Cs2LiScCl6 (P-3m1)

This crystal was derived from Cs2LiAlCl6 (P-3m1; itself a constructed crystal) by replacing Al by Sc.

The geometry is from r2SCAN (our DFT code, 500 eV cutoff) under symmetry constraints. Single-point runs followed with the hybrid HSE06 (VASP). Values from PBEsol (our DFT code) and the machine-learned potential PET-OMat-S follow a separate relaxation.

Computing times, on virtual CPUs of a shared AMD EPYC server
Method | k-points | One run
r2SCAN (our DFT code) | 4×4×4 | 27 s on 1 CPU
PBEsol (our DFT code) | 4×4×4 | 16 s on 1 CPU
r2SCAN+SOC (VASP) | 4×4×4 | not given
r2SCAN-L (VASP) | 4×4×4 | not given
HSEsol (VASP) | 2×2×2 | not given
HSE06 (VASP) | 2×2×2 | not given
PET-OMat-S | n/a | under 1 s on 1 CPU
One run is the wall time to compute the 10-atom cell from scratch, at fixed geometry with those k-points, plus any analysis of its bands, orbitals and charges, which differs between methods.

Trigonal, P-3m1 (No. 164), with a = 7.313 Å, c = 6.180 Å
Li 1a (0, 0, 0)
Sc 1b (0, 0, 1/2)
Cl 6i (0.1574, 0.3148, 0.259)
Cs 2d (2/3, 1/3, 0.244)

Property | r2SCAN | HSE06 | PBEsol | PET-OMat-S
Band gap (eV) | 4.37 | 5.54 | 3.91 | n/a
Formation energy (eV/atom) | −2.397 | n/a | −2.158 | −2.254
Volume per atom (Å³) | 28.62 | n/a | 27.50 | 30.21
Mean static permittivity | 7.6 | n/a | 8.9 | n/a
Bulk modulus (GPa) | n/a | n/a | 15 | 12
Harmonic-mean electron mass (m_e) | 3.248 | n/a | 2.765 | n/a
Harmonic-mean hole mass (m_e) | 2.10 | n/a | 1.94 | n/a
Long-wavelength refractive index | 1.67 | n/a | 1.74 | n/a
Shear modulus (GPa) | n/a | n/a | 7 | 5
Debye temperature from elasticity (K) | n/a | n/a | 159 | 142
Highest TO phonon at Γ (cm⁻¹) | 398 | n/a | 402 | 371

In r2SCAN the gap is direct; the valence edge is mainly Cl p; the conduction edge is mainly Sc d.

At 0 K, r2SCAN finds no imaginary vibration at the zone centre.